Relaxed surfaces of Sr2CuSi (R3m)

Miller indices refer to the conventional cell with roughly a = 4.3 Å, c = 24.4 Å. A slab's termination, or an adsorbate's site, needn't be the most stable one. Unless it was free, the lattice is the bulk crystal's, which may come from another functional.

A (0001) slab (2 Cu, 2 Si and 4 Sr atoms), relaxed in r2SCAN+rVV10 with the first 2 atoms held:
8
Lattice="4.2152 0 0 -2.1076 3.6505 0 0 0 27.7071" pbc="T T F"
Sr 0 0 11.855
Sr 0 2.434 15.852
Sr 0 0 7.795
Cu 2.108 1.217 9.781
Si 0 2.434 9.751
Cu 0 0 17.927
Si 2.108 1.217 17.963
Sr 0 2.434 19.915
